Relaxed surfaces of OF3BaK19C8N16 (Cm)

Miller indices refer to the conventional cell with roughly a = 11.4 Å, b = 11.2 Å, c = 13.6 Å, beta = 93.5°. A slab's termination, or an adsorbate's site, needn't be the most stable one. Unless it was free, the lattice is the bulk crystal's, which may come from another functional.

A (010) slab (2 Ba, 16 C, 6 F, 38 K, 32 N and 2 O atoms), relaxed in r2SCAN+rVV10 with the first 48 atoms held:
96
Lattice="11.373 0 0 0.8344 13.5209 0 0 0 24.2746" pbc="T T F"
F 9.328 13.519 10.628
K 11.369 -0.001 10.651
K 2.812 2.552 10.668
K 8.498 2.552 10.733
N 5.736 2.921 10.676
N 11.422 2.921 10.725
C 5.202 4.032 10.692
C 10.889 4.032 10.709
N 4.659 5.146 10.708
N 10.345 5.146 10.693
K 1.876 5.626 10.698
K 7.562 5.626 10.703
K 4.652 7.895 10.699
K 10.338 7.895 10.702
N 1.869 8.374 10.703
N 7.555 8.374 10.698
C 1.326 9.488 10.715
C 7.013 9.488 10.686
N 0.793 10.6 10.725
N 6.48 10.6 10.676
K 3.717 10.967 10.667
K 9.403 10.967 10.735
K 5.683 -0.001 10.75
F 3.641 13.519 10.773
K 5.671 2.546 13.501
K 11.303 2.496 13.501
N 2.836 2.843 13.501
N 8.564 2.912 13.501
C 2.345 3.979 13.501
C 8.046 4.032 13.501
N 1.847 5.108 13.501
N 7.519 5.153 13.501
K 4.721 5.628 13.501
K 10.415 5.609 13.501
K 1.797 7.899 13.501
K 7.488 7.912 13.501
N 4.675 8.42 13.501
N 10.383 8.375 13.501
C 4.154 9.54 13.501
C 9.862 9.498 13.501
N 9.351 10.621 13.501
N 3.641 10.665 13.501
K 0.845 11.013 13.501
K 6.59 10.985 13.501
F 0.906 13.518 13.501
Ba 3.863 13.516 13.501
O 6.233 13.519 13.501
K 9.117 13.519 13.501
Ba 8.742 -0.001 7.932
K 5.633 2.456 7.929
K 11.386 2.519 7.916
N 2.923 2.942 7.883
N 8.561 2.85 7.87
C 2.356 4.04 7.886
C 8.031 3.969 7.881
N 1.781 5.138 7.911
N 7.492 5.081 7.912
K 4.698 5.658 7.891
K 10.38 5.683 7.892
K 7.499 7.849 7.894
K 1.825 7.869 7.888
N 4.741 8.402 7.911
N 10.386 8.45 7.918
C 4.169 9.502 7.885
C 9.825 9.55 7.882
N 3.61 10.603 7.881
N 9.274 10.659 7.867
K 0.872 11.003 7.918
K 6.488 11.06 7.926
K 3.294 13.511 7.983
F 5.919 0 8.146
O 11.916 13.517 8.101
K 5.766 0.002 16.143
F 3.552 13.519 16.09
F 9.392 13.519 16.058
K 12.14 13.516 16.168
K 2.847 2.516 16.348
K 8.534 2.495 16.277
N 11.475 2.912 16.318
C 5.206 4.027 16.326
C 10.903 4.007 16.312
N 4.598 5.108 16.279
N 10.32 5.101 16.284
K 1.847 5.685 16.313
K 7.545 5.662 16.315
K 4.674 7.847 16.315
K 10.352 7.849 16.314
N 1.908 8.429 16.28
N 7.594 8.405 16.286
C 1.31 9.516 16.308
C 6.996 9.49 16.334
N 0.728 10.605 16.316
K 9.352 11.021 16.276
N 5.8 2.946 16.353
N 6.406 10.574 16.357
K 3.677 11.005 16.355

A (010) slab (2 Ba, 16 C, 6 F, 38 K, 32 N and 2 O atoms), relaxed in r2SCAN+rVV10 with the first 24 atoms held:
96
Lattice="11.373 0 0 0.8344 13.5209 0 0 0 27.0257" pbc="T T F"
K 5.683 -0.001 13.402
K 8.498 2.552 13.419
N 11.422 2.921 13.428
C 10.889 4.032 13.444
N 4.659 5.146 13.444
K 7.562 5.626 13.45
N 1.869 8.374 13.449
C 1.326 9.488 13.437
N 0.793 10.6 13.427
K 9.403 10.967 13.418
F 3.641 13.519 13.379
K 11.369 -0.001 13.501
K 2.812 2.552 13.484
N 5.736 2.921 13.476
C 5.202 4.032 13.46
N 10.345 5.146 13.459
K 1.876 5.626 13.454
K 4.652 7.895 13.453
K 10.338 7.895 13.45
N 7.555 8.374 13.454
C 7.013 9.488 13.467
N 6.48 10.6 13.476
K 3.717 10.967 13.486
F 9.328 13.519 13.524
K 6.811 0.91 8.622
N 8.397 2.632 10.237
O 5.354 0.096 10.43
C 7.997 3.802 10.377
N 2.778 2.807 10.537
C 2.305 3.953 10.549
N 7.552 4.942 10.55
C 9.854 9.544 10.542
N 9.341 10.669 10.529
N 1.812 5.085 10.581
N 10.389 8.427 10.582
N 4.717 8.467 10.582
C 4.171 9.575 10.557
N 3.635 10.692 10.556
K 11.273 2.5 10.711
K 4.671 5.742 10.676
K 10.377 5.704 10.689
K 1.816 7.849 10.696
K 7.521 7.824 10.704
K 0.862 10.985 10.721
K 6.591 11.051 10.732
Ba 3.818 13.51 10.714
F 0.882 13.513 10.764
K 5.525 2.646 10.905
K 9.583 13.403 11.019
F 5.932 0 15.838
O 11.934 13.517 16.045
N 2.922 2.948 16.209
N 8.523 2.86 16.211
C 2.363 4.049 16.207
C 8.031 3.996 16.196
N 7.545 5.132 16.17
N 1.802 5.153 16.195
N 4.685 8.332 16.185
N 10.381 8.418 16.195
C 4.179 9.461 16.199
C 9.835 9.526 16.224
N 3.664 10.584 16.206
N 9.289 10.636 16.242
K 3.354 13.518 16.179
K 4.742 5.565 16.339
K 10.39 5.628 16.316
K 1.814 7.911 16.312
K 7.47 7.949 16.337
Ba 9.55 13.506 16.277
K 11.378 2.531 16.363
K 0.891 10.988 16.36
K 6.482 11.115 16.444
K 5.649 2.398 16.46
F 2.532 0.006 18.658
F 9.646 13.508 18.81
N 10.308 5.053 19.023
N 1.884 8.452 19.027
N 6.289 10.249 19.045
K 0.855 13.516 18.963
K 3 2.403 19.085
N 0.181 2.918 19.132
N 5.933 3.26 19.058
C 10.929 3.979 19.089
C 5.19 4.24 19.081
N 4.458 5.24 19.075
K 7.603 5.614 19.117
K 1.81 5.663 19.12
K 10.417 7.829 19.123
K 4.59 7.92 19.129
N 7.779 8.281 19.078
C 7.034 9.272 19.073
C 1.273 9.531 19.095
N 12.02 10.593 19.136
K 3.717 11.12 19.073
K 8.502 2.446 19.206
K 9.22 11.05 19.213

A (001) slab (1 Ba, 8 C, 3 F, 19 K, 16 N and 1 O atoms), relaxed in r2SCAN+rVV10 with the first 12 atoms held:
48
Lattice="7.982 0 0 -0.1203 7.981 0 0 0 26.8185" pbc="T T F"
C 2.316 1.661 11.937
C 6.301 1.656 11.938
C 2.26 5.636 11.884
C 6.235 5.64 11.937
N 2.615 5.287 13.014
N 2.692 1.269 13.051
N 6.676 1.286 13.058
N 6.634 5.27 13.051
K 0.627 3.31 13.531
K 4.613 3.318 13.514
K 0.568 7.303 13.534
K 4.561 7.304 13.531
K 6.265 1.691 7.936
F 0.034 4.035 7.929
F 3.751 4.168 7.873
Ba 1.743 6.145 7.91
F 3.827 7.887 7.929
K 1.959 1.988 7.975
K 5.904 5.992 7.975
O 0.069 7.795 7.952
K 3.978 3.944 10.361
K 4.035 -0.001 10.461
K -0.059 3.946 10.461
K -0.099 7.96 10.495
N 1.91 5.981 10.748
N 1.948 2.049 10.827
N 5.934 2.017 10.816
N 5.842 6.002 10.827
K 2.717 1.257 15.809
K 6.705 1.258 15.813
K 6.646 5.245 15.809
K 2.651 5.251 15.795
N 0.64 3.308 16.302
N 4.62 3.311 16.295
N 0.577 7.294 16.302
N 4.564 7.291 16.302
C 1.055 2.895 17.393
C 5.04 2.897 17.383
C 0.994 6.883 17.393
C 4.983 6.882 17.393
N 1.469 2.482 18.481
N 5.461 2.484 18.469
N 1.41 6.474 18.482
N 5.402 6.475 18.481
K 3.428 0.554 18.929
K 7.419 0.554 18.93
K 3.367 4.546 18.924
K 7.359 4.545 18.929

A (40-1) slab (4 Ba, 32 C, 12 F, 76 K, 64 N and 4 O atoms), relaxed in r2SCAN+rVV10 with the first 96 atoms held:
192
Lattice="11.2028 0 0 5.6014 27.3385 0 0 0 25.1851" pbc="T T F"
N 5.601 3.293 10.729
N 8.426 16.969 10.712
N 13.979 16.969 10.712
K 2.833 2.947 10.847
K 8.37 2.947 10.847
N 11.203 3.231 10.779
K 5.601 16.607 10.831
N 2.798 8.844 10.924
N 8.405 8.844 10.924
K 11.203 16.567 10.893
N 11.203 22.516 10.939
Ba 11.203 0.385 11.008
N 5.601 22.565 10.954
C 11.203 4.427 11.098
C 5.601 4.478 11.077
K 5.601 8.397 11.058
K 11.203 8.385 11.064
F 11.203 14.074 11.12
C 8.41 18.146 11.077
C 13.995 18.146 11.077
K 8.404 22.048 11.054
K 14.002 22.048 11.054
F 2.728 0.421 11.227
F 8.475 0.421 11.227
K 8.352 14.087 11.194
K 14.053 14.087 11.194
K 2.803 6.125 11.321
K 8.4 6.125 11.321
C 2.786 10.026 11.297
C 8.417 10.026 11.297
K 5.601 19.796 11.319
K 11.203 19.776 11.314
C 5.601 23.749 11.304
C 11.203 23.704 11.289
K 5.601 0.452 11.435
N 11.203 5.617 11.425
N 5.601 5.663 11.433
K 5.601 11.568 11.495
K 11.203 11.605 11.548
O 5.601 14.127 11.475
N 8.394 19.328 11.451
N 14.011 19.328 11.451
K 8.436 25.224 11.527
K 13.969 25.224 11.527
N 5.601 24.937 11.646
N 11.203 24.89 11.63
N 2.776 11.204 11.66
N 8.427 11.204 11.66
N 2.776 3.717 13.525
N 8.426 3.717 13.525
N 11.203 17.38 13.541
K 5.601 3.356 13.644
N 5.601 17.318 13.592
K 11.203 3.315 13.705
K 8.435 17.034 13.659
K 13.971 17.034 13.659
N 8.4 22.931 13.736
N 14.006 22.931 13.736
N 5.601 9.313 13.766
N 11.203 9.265 13.751
Ba 5.601 14.473 13.82
F 11.203 0.822 13.933
C 2.792 4.895 13.889
C 8.41 4.895 13.889
K 2.799 8.797 13.866
K 8.404 8.797 13.866
C 5.601 18.514 13.911
C 11.203 18.565 13.889
K 5.601 22.472 13.877
K 11.203 22.485 13.87
K 2.85 0.835 14.006
K 8.352 0.835 14.006
F 8.33 14.509 14.039
F 14.076 14.509 14.039
K 5.601 6.545 14.131
K 11.203 6.524 14.126
C 5.601 10.497 14.116
C 11.203 10.452 14.101
K 8.404 20.212 14.133
K 14.001 20.212 14.133
C 8.387 24.113 14.109
C 14.018 24.113 14.109
K 11.203 14.539 14.247
N 5.601 19.704 14.238
N 11.203 19.75 14.245
O 5.601 0.876 14.288
N 2.808 6.077 14.263
N 8.394 6.077 14.263
K 2.767 11.973 14.339
K 8.436 11.973 14.339
K 11.203 25.655 14.307
N 11.203 11.639 14.442
K 5.601 25.692 14.361
N 5.601 11.686 14.459
N 8.378 25.291 14.473
N 14.028 25.291 14.473
K 11.203 2.365 7.852
N 2.827 2.854 7.978
N 8.376 2.854 7.978
N 11.203 16.323 8.004
N 5.601 16.453 7.964
K 5.601 2.385 8.098
K 8.322 16.165 8.067
K 14.083 16.165 8.067
C 2.806 4.056 8.241
C 8.397 4.056 8.241
K 2.817 7.876 8.22
K 8.386 7.876 8.22
N 5.601 8.464 8.213
N 11.203 8.568 8.238
C 11.203 17.548 8.215
C 5.601 17.664 8.211
K 5.601 21.583 8.241
K 11.203 21.558 8.239
N 8.41 22.051 8.216
N 13.996 22.051 8.216
C 5.601 9.683 8.429
C 11.203 9.783 8.412
K 2.747 0.013 8.486
K 8.456 0.013 8.486
K 5.601 5.73 8.523
Ba 11.203 13.699 8.538
N 11.203 18.747 8.493
N 5.601 18.864 8.527
K 8.386 19.433 8.538
K 14.019 19.433 8.538
C 8.424 23.268 8.461
C 13.982 23.268 8.461
N 2.785 5.258 8.572
N 8.417 5.258 8.572
K 11.203 5.733 8.553
N 11.203 11.013 8.622
F 8.613 13.69 8.609
F 13.792 13.69 8.609
K 5.601 24.881 8.604
O 11.203 0.037 8.741
N 5.601 10.895 8.694
F 5.601 0.045 8.812
K 2.872 11.146 8.765
K 8.33 11.146 8.765
K 5.601 13.733 8.787
N 8.436 24.465 8.763
N 13.97 24.465 8.763
K 11.203 24.927 8.77
K 2.769 3.761 16.437
K 8.434 3.761 16.437
N 11.203 4.03 16.442
N 8.344 17.85 16.359
N 14.061 17.85 16.359
N 5.601 4.018 16.502
F 5.601 14.898 16.492
K 5.601 17.358 16.515
F 2.844 1.238 16.597
Ba 5.601 1.206 16.577
F 8.358 1.238 16.597
N 2.806 9.631 16.558
N 8.397 9.631 16.558
O 11.203 14.91 16.65
K 11.203 17.343 16.563
N 5.601 23.425 16.617
N 11.203 23.432 16.621
K 11.203 1.228 16.65
C 11.203 5.239 16.724
K 5.601 9.2 16.683
K 11.203 9.226 16.672
C 8.37 19.036 16.697
C 14.035 19.036 16.697
K 8.406 22.854 16.674
K 13.999 22.854 16.674
C 5.601 5.235 16.753
K 8.621 14.914 16.781
K 13.785 14.914 16.781
C 2.839 10.825 16.916
C 8.364 10.825 16.916
C 5.601 24.621 16.945
N 5.601 6.451 16.956
N 11.203 6.453 16.954
K 2.789 7.033 16.99
K 8.414 7.033 16.99
N 8.394 20.248 16.969
N 14.012 20.248 16.969
K 5.601 20.702 16.975
K 11.203 20.668 16.957
C 11.203 24.622 16.954
K 8.363 26.118 17.14
K 14.042 26.118 17.14
N 2.873 12.019 17.204
N 8.33 12.019 17.204
K 5.601 12.557 17.231
N 5.601 25.83 17.2
N 11.203 25.832 17.222
K 11.203 12.567 17.286

A (20-1) slab (2 Ba, 16 C, 6 F, 38 K, 32 N and 2 O atoms), relaxed in r2SCAN+rVV10 with the first 35 atoms held:
96
Lattice="11.2028 0 0 5.6014 14.3651 0 0 0 25.9586" pbc="T T F"
N 11.203 3.639 11.519
N 5.601 3.69 11.457
K 2.803 6.582 11.484
K 8.4 6.582 11.484
K 2.833 3.373 11.641
K 8.37 3.373 11.641
C 5.601 4.919 11.567
C 11.203 4.873 11.598
N 11.203 6.105 11.686
N 5.601 6.152 11.684
Ba 11.203 0.893 12.301
F 2.728 0.971 12.508
F 8.475 0.971 12.508
K 5.601 1.042 12.706
N 11.203 10.138 13.252
N 5.601 10.188 13.258
K 8.436 12.908 13.299
K 13.969 12.908 13.299
C 5.601 11.418 13.369
C 11.203 11.371 13.363
K 8.404 9.701 13.457
K 14.002 9.701 13.457
N 11.203 12.601 13.465
N 5.601 12.65 13.472
N 2.776 4.653 14.116
N 8.426 4.653 14.116
C 2.792 5.879 14.243
C 8.41 5.879 14.243
K 5.601 7.544 14.157
K 11.203 7.523 14.157
K 5.601 4.322 14.304
K 11.203 4.294 14.372
N 2.808 7.111 14.379
N 8.394 7.111 14.379
F 11.203 1.894 15.083
N 5.601 7.978 7.934
N 11.203 8.041 7.956
C 5.601 9.216 7.962
C 11.203 9.28 8.008
K 8.39 10.98 7.965
K 14.015 10.98 7.965
K 8.403 7.585 8.068
K 14.002 7.585 8.068
N 5.601 10.447 8.077
N 11.203 10.509 8.148
K 11.203 2.185 8.779
N 2.833 2.622 8.848
N 8.37 2.622 8.848
K 5.601 5.503 8.802
K 11.203 5.526 8.831
C 2.811 3.853 8.9
C 8.392 3.853 8.9
K 5.601 2.246 9.043
N 2.791 5.088 9.035
N 8.412 5.088 9.035
K 2.762 0.083 9.972
K 8.441 0.083 9.972
O 11.203 0.126 10.161
F 5.601 0.128 10.263
K 5.601 11.979 10.419
N 8.4 9.161 10.543
N 14.005 9.161 10.543
K 11.203 12.016 10.53
K 5.601 8.766 10.718
K 11.203 8.755 10.739
C 8.412 10.393 10.662
C 13.994 10.393 10.662
N 8.421 11.625 10.755
N 13.985 11.625 10.755
K 2.864 1.846 15.151
K 8.339 1.846 15.151
O 5.601 1.994 15.471
K 5.601 13.887 15.915
K 11.203 13.851 15.897
N 8.396 11.054 15.987
N 14.01 11.054 15.987
K 5.601 10.561 16.113
K 11.203 10.576 16.102
C 8.381 12.295 16.073
C 14.025 12.295 16.073
N 8.367 13.526 16.092
N 14.038 13.526 16.092
K 2.774 5.298 16.941
K 8.429 5.298 16.941
N 11.203 5.546 16.934
K 8.412 8.559 16.854
K 13.994 8.559 16.854
N 5.601 5.5 16.99
C 5.601 6.741 17.005
C 11.203 6.784 16.979
N 5.601 7.973 16.974
N 11.203 8.019 16.972
K 11.203 2.941 17.548
Ba 5.601 2.849 17.574
F 2.888 2.916 17.556
F 8.315 2.916 17.556
